Relaxed structures from a DFT study of one Ag atom on free-standing monolayer 1H-MoS2 with Nb in place of one Mo

They can include metastable forms and reference structures, such as a clean host or a free molecule. Learned potentials proposed many of the starting structures, and made any amorphous part.

A slab (AgMo26NbS54), relaxed in r2SCAN+rVV10:
82
Lattice="14.2758 8.2421 0 -14.2758 8.2421 0 0 0 17" pbc="T T F"
S -3.177 1.833 6.112
S 3.175 1.833 6.112
S -0.001 1.867 6.114
S -7.931 4.578 6.095
S -4.76 4.578 6.097
S -1.592 4.588 6.102
S 1.591 4.588 6.102
S 4.758 4.578 6.098
S 7.929 4.578 6.095
S -12.66 7.309 6.115
S -9.509 7.327 6.101
S -6.342 7.324 6.091
S -3.173 7.331 6.092
S -0.001 7.328 6.096
S 3.171 7.33 6.092
S 6.34 7.324 6.091
S 9.506 7.327 6.101
S 12.658 7.308 6.115
S -7.933 10.074 6.097
S -4.763 10.072 6.092
S -1.586 10.074 6.098
S 1.584 10.074 6.098
S 4.761 10.072 6.092
S 7.931 10.074 6.097
S -3.177 12.812 6.102
S -0.001 12.817 6.113
S 3.175 12.812 6.102
Mo -4.76 8.242 7.649
Mo 4.758 8.242 7.649
Nb -0.001 0 7.684
Mo -4.765 2.751 7.66
Mo -1.609 2.774 7.671
Mo 1.607 2.775 7.672
Mo 4.764 2.751 7.661
Mo -9.511 5.491 7.657
Mo -6.345 5.495 7.651
Mo -3.178 5.507 7.653
Mo -0.001 5.503 7.657
Mo 3.176 5.507 7.654
Mo 6.343 5.495 7.652
Mo 9.509 5.49 7.657
Mo -11.071 8.247 7.672
Mo -7.92 8.24 7.653
Mo -1.588 8.243 7.652
Mo 1.586 8.243 7.652
Mo 7.918 8.24 7.653
Mo 11.068 8.247 7.671
Mo -6.346 10.988 7.651
Mo -3.182 10.98 7.654
Mo -0.001 10.983 7.661
Mo 3.179 10.98 7.654
Mo 6.344 10.988 7.651
Mo -1.6 13.705 7.672
Mo 1.597 13.705 7.672
S -3.188 1.84 9.22
S 3.186 1.84 9.221
S -7.926 4.575 9.21
S -4.763 4.587 9.211
S -1.599 4.609 9.217
S 1.597 4.61 9.218
S 4.761 4.586 9.211
S 7.924 4.575 9.21
S -9.486 7.321 9.217
S -6.338 7.324 9.208
S -3.176 7.334 9.209
S -0.001 7.333 9.211
S 3.174 7.335 9.209
S 6.336 7.325 9.209
S 9.484 7.321 9.217
S -7.924 10.073 9.211
S -4.765 10.067 9.209
S -1.592 10.067 9.212
S 1.59 10.067 9.212
S 4.764 10.067 9.209
S 7.922 10.073 9.211
S -3.194 12.795 9.218
S -0.001 12.803 9.222
S 3.192 12.796 9.218
S -0.001 1.933 9.252
S -12.603 7.276 9.253
S 12.601 7.276 9.253
Ag -0.004 0.003 10.908

A slab (AgMo26NbS54), relaxed in r2SCAN+rVV10:
82
Lattice="14.2758 8.2421 0 -14.2758 8.2421 0 0 0 17" pbc="T T F"
S -0.001 1.876 6.016
S -7.926 4.578 6.04
S -4.758 4.58 6.04
S -1.591 4.589 6.038
S 1.588 4.59 6.038
S 4.756 4.58 6.039
S 7.924 4.578 6.039
S -12.644 7.311 6.028
S -9.501 7.328 6.041
S -6.338 7.325 6.039
S -3.172 7.329 6.038
S -0.001 7.329 6.039
S 3.169 7.329 6.038
S 6.336 7.325 6.038
S 9.499 7.328 6.041
S 12.641 7.311 6.028
S -11.098 10.075 6.045
S -7.929 10.073 6.04
S -4.761 10.071 6.039
S -1.586 10.071 6.043
S 1.584 10.071 6.042
S 4.76 10.072 6.039
S 7.928 10.073 6.04
S 11.096 10.075 6.046
S -3.187 12.811 6.037
S 3.185 12.811 6.037
S -0.001 12.811 6.051
Nb -0.001 0.01 7.585
Mo -4.764 2.751 7.598
Mo -1.596 2.765 7.597
Mo 1.594 2.765 7.596
Mo 4.762 2.751 7.597
Mo -9.508 5.492 7.598
Mo -6.341 5.495 7.597
Mo -3.174 5.502 7.596
Mo -0.001 5.501 7.596
Mo 3.172 5.502 7.596
Mo 6.339 5.495 7.596
Mo 9.506 5.492 7.598
Mo -11.069 8.249 7.605
Mo -7.918 8.24 7.598
Mo -4.756 8.242 7.597
Mo -1.588 8.241 7.598
Mo 1.586 8.241 7.598
Mo 4.754 8.242 7.596
Mo 7.916 8.24 7.598
Mo 11.066 8.249 7.606
Mo -6.346 10.989 7.596
Mo -3.18 10.984 7.598
Mo -0.001 10.974 7.606
Mo 3.178 10.984 7.598
Mo 6.344 10.989 7.597
Mo -1.607 13.717 7.592
Mo 1.605 13.717 7.592
S -0.001 12.817 9.144
S -3.181 1.844 9.152
S 3.179 1.844 9.151
S -0.001 1.873 9.17
S -7.925 4.577 9.154
S -4.759 4.582 9.154
S -1.59 4.591 9.154
S 1.589 4.591 9.154
S 4.757 4.582 9.152
S 7.922 4.577 9.153
S -12.648 7.308 9.166
S -9.491 7.324 9.157
S -6.336 7.325 9.155
S -3.173 7.327 9.155
S -0.001 7.327 9.155
S 3.171 7.327 9.154
S 6.334 7.324 9.154
S 9.488 7.323 9.157
S 12.646 7.308 9.167
S -7.928 10.075 9.153
S -4.763 10.071 9.154
S -1.595 10.065 9.155
S 1.593 10.064 9.155
S 4.761 10.07 9.154
S 7.925 10.074 9.154
S -3.188 12.81 9.154
S 3.185 12.81 9.153
Ag 0.003 14.705 10.984

A slab (AgMo26NbS54), relaxed in r2SCAN+rVV10:
82
Lattice="14.2758 8.2421 0 -14.2758 8.2421 0 0 0 17" pbc="T T F"
S -1.626 15.541 6.041
S 1.621 15.545 6.038
S 3.171 1.835 6.067
S 0.005 1.87 6.056
S -7.927 4.578 6.057
S -4.761 4.581 6.061
S -1.588 4.597 6.07
S 1.593 4.594 6.063
S 4.755 4.582 6.06
S 7.923 4.574 6.055
S -9.509 7.324 6.055
S -6.346 7.323 6.056
S -3.176 7.332 6.057
S 0.004 7.334 6.059
S 3.175 7.332 6.058
S 6.343 7.324 6.057
S 9.506 7.317 6.06
S -7.936 10.072 6.056
S -4.766 10.071 6.053
S -1.589 10.074 6.056
S 1.589 10.077 6.054
S 4.765 10.072 6.054
S 7.933 10.073 6.061
S 11.101 10.069 6.078
S -3.183 12.809 6.056
S -0.003 12.82 6.06
S 3.182 12.812 6.053
Mo 4.761 2.749 7.617
Mo -4.769 2.753 7.623
Mo -1.592 2.767 7.615
Mo 1.604 2.773 7.628
Mo -9.511 5.491 7.612
Mo -6.346 5.496 7.618
Mo -3.185 5.511 7.621
Mo 0.011 5.514 7.623
Mo 3.176 5.507 7.621
Mo 6.342 5.494 7.615
Mo -11.085 8.239 7.616
Mo -7.928 8.239 7.613
Mo -4.764 8.245 7.613
Mo -1.587 8.247 7.614
Mo 4.761 8.245 7.614
Mo 7.924 8.238 7.616
Mo 11.082 8.224 7.624
Mo 1.59 8.251 7.614
Mo -6.351 10.986 7.612
Mo -3.182 10.982 7.613
Mo 0 10.988 7.612
Mo 3.181 10.986 7.611
Mo 6.345 10.988 7.614
Mo -4.769 13.726 7.615
Mo -1.6 13.716 7.618
Mo 1.599 13.718 7.613
Nb 0.001 16.465 7.618
S 0.027 1.848 9.193
S -4.765 4.586 9.176
S -1.591 4.625 9.171
S 1.598 4.6 9.181
S 4.761 4.581 9.174
S -9.506 7.321 9.172
S -6.346 7.328 9.172
S -3.179 7.345 9.172
S 0.006 7.348 9.173
S 3.177 7.34 9.173
S 6.341 7.324 9.173
S 9.497 7.309 9.175
S -11.089 10.071 9.172
S -7.931 10.071 9.17
S -4.767 10.073 9.17
S -1.588 10.076 9.169
S 1.59 10.08 9.168
S 4.761 10.074 9.17
S 7.92 10.071 9.173
S 11.079 10.059 9.169
S -6.353 12.813 9.171
S -3.186 12.804 9.173
S 0.002 12.815 9.167
S 3.182 12.81 9.17
S 6.344 12.819 9.171
S -1.622 15.536 9.195
S 1.628 15.536 9.191
Ag -1.564 2.753 10.962

A slab (AgMo26NbS54), relaxed in r2SCAN+rVV10:
82
Lattice="14.2758 8.2421 0 -14.2758 8.2421 0 0 0 17" pbc="T T F"
Ag -0.001 16.472 6.09
S -0.001 1.921 7.747
S -1.675 15.507 7.747
S 1.673 15.507 7.747
S -4.763 4.576 7.79
S -1.599 4.599 7.783
S 1.597 4.599 7.783
S 4.761 4.576 7.79
S -9.485 7.311 7.783
S -6.337 7.314 7.792
S -3.176 7.324 7.792
S -0.001 7.323 7.791
S 3.174 7.324 7.792
S 6.335 7.314 7.792
S 9.483 7.311 7.783
S -11.089 10.072 7.779
S -7.923 10.062 7.79
S -4.765 10.057 7.792
S -1.592 10.056 7.79
S 1.59 10.056 7.79
S 4.763 10.057 7.792
S 7.922 10.062 7.79
S 11.088 10.072 7.78
S -6.352 12.807 7.791
S -3.194 12.785 7.783
S -0.001 12.792 7.78
S 3.192 12.785 7.783
S 6.35 12.807 7.791
Mo -1.608 2.763 9.329
Mo 1.607 2.763 9.329
Mo -6.344 5.485 9.349
Mo -3.177 5.496 9.348
Mo -0.001 5.492 9.344
Mo 3.176 5.496 9.347
Mo 6.342 5.485 9.349
Mo -11.07 8.237 9.329
Mo -7.919 8.229 9.347
Mo -1.588 8.232 9.35
Mo 1.586 8.232 9.35
Mo 7.918 8.229 9.347
Mo 11.068 8.237 9.329
Mo -9.512 10.982 9.34
Mo -6.346 10.978 9.349
Mo -3.181 10.969 9.348
Mo -0.001 10.972 9.34
Mo 3.18 10.969 9.348
Mo 6.344 10.978 9.349
Mo 9.511 10.982 9.34
Mo -4.767 13.722 9.344
Mo -1.6 13.694 9.329
Mo 1.598 13.694 9.329
Mo 4.765 13.722 9.344
Nb -0.001 16.474 9.317
Mo -4.759 8.232 9.352
Mo 4.758 8.232 9.353
S -0.001 1.856 10.887
S -4.76 4.567 10.903
S -1.592 4.576 10.899
S 1.591 4.576 10.899
S 4.758 4.567 10.903
S -9.508 7.317 10.899
S -6.342 7.313 10.909
S -3.173 7.32 10.909
S -0.001 7.317 10.906
S 3.171 7.32 10.909
S 6.341 7.313 10.909
S 9.507 7.317 10.899
S -11.101 10.065 10.888
S -7.933 10.064 10.903
S -4.763 10.061 10.909
S -1.586 10.063 10.903
S 1.584 10.063 10.903
S 4.761 10.062 10.91
S 7.931 10.064 10.903
S 11.1 10.065 10.888
S -6.347 12.81 10.906
S -3.178 12.802 10.899
S -0.001 12.807 10.888
S 3.176 12.802 10.899
S 6.345 12.81 10.906
S -1.617 15.541 10.886
S 1.616 15.541 10.886

A slab (Mo26NbS54, net moment 1 μB), relaxed in r2SCAN+rVV10:
81
Lattice="14.2758 8.2421 0 -14.2758 8.2421 0 0 0 17" pbc="T T F"
S -3.174 1.832 6.948
S 3.172 1.832 6.949
S -0.001 1.884 6.939
S -7.921 4.573 6.939
S -4.756 4.579 6.941
S -1.591 4.603 6.943
S 1.59 4.603 6.943
S 4.754 4.579 6.941
S 7.919 4.573 6.939
S -12.646 7.3 6.939
S -9.496 7.318 6.943
S -6.338 7.322 6.938
S -3.173 7.336 6.939
S -0.001 7.339 6.94
S 3.171 7.335 6.939
S 6.336 7.321 6.938
S 9.494 7.318 6.943
S 12.644 7.3 6.939
S -7.934 10.07 6.941
S -4.767 10.07 6.939
S -1.589 10.077 6.942
S 1.587 10.077 6.942
S 4.765 10.07 6.939
S 7.932 10.07 6.941
S -3.191 12.806 6.943
S -0.001 12.82 6.949
S 3.189 12.806 6.943
Nb -0.001 0 8.5
Mo -4.758 2.746 8.497
Mo 4.756 2.746 8.498
Mo -1.594 2.777 8.499
Mo 1.592 2.777 8.499
Mo -9.503 5.486 8.497
Mo -6.34 5.492 8.496
Mo -3.176 5.509 8.497
Mo -0.001 5.513 8.497
Mo 3.174 5.509 8.498
Mo 6.338 5.492 8.497
Mo 9.501 5.486 8.497
Mo -11.075 8.233 8.499
Mo -7.918 8.237 8.497
Mo -4.76 8.242 8.496
Mo -1.588 8.249 8.497
Mo 1.586 8.249 8.497
Mo 4.758 8.242 8.497
Mo 7.916 8.237 8.497
Mo 11.073 8.233 8.499
Mo -6.352 10.986 8.497
Mo -3.184 10.98 8.497
Mo -0.001 10.992 8.498
Mo 3.183 10.98 8.497
Mo 6.35 10.986 8.496
Mo -1.609 13.716 8.5
Mo 1.607 13.716 8.5
S -3.176 1.833 10.048
S 3.174 1.833 10.049
S -0.001 12.818 10.05
S -0.001 1.885 10.061
S -7.921 4.572 10.054
S -4.756 4.58 10.052
S -1.592 4.605 10.052
S 1.59 4.605 10.053
S 4.755 4.58 10.053
S 7.919 4.572 10.054
S -12.645 7.3 10.062
S -9.494 7.318 10.052
S -6.338 7.322 10.054
S -3.174 7.336 10.055
S -0.001 7.339 10.055
S 3.172 7.336 10.055
S 6.336 7.322 10.054
S 9.491 7.318 10.052
S 12.642 7.3 10.061
S -7.933 10.07 10.052
S -4.768 10.069 10.054
S -1.59 10.076 10.053
S 1.588 10.076 10.053
S 4.766 10.069 10.054
S 7.931 10.07 10.052
S -3.194 12.804 10.053
S 3.191 12.804 10.052
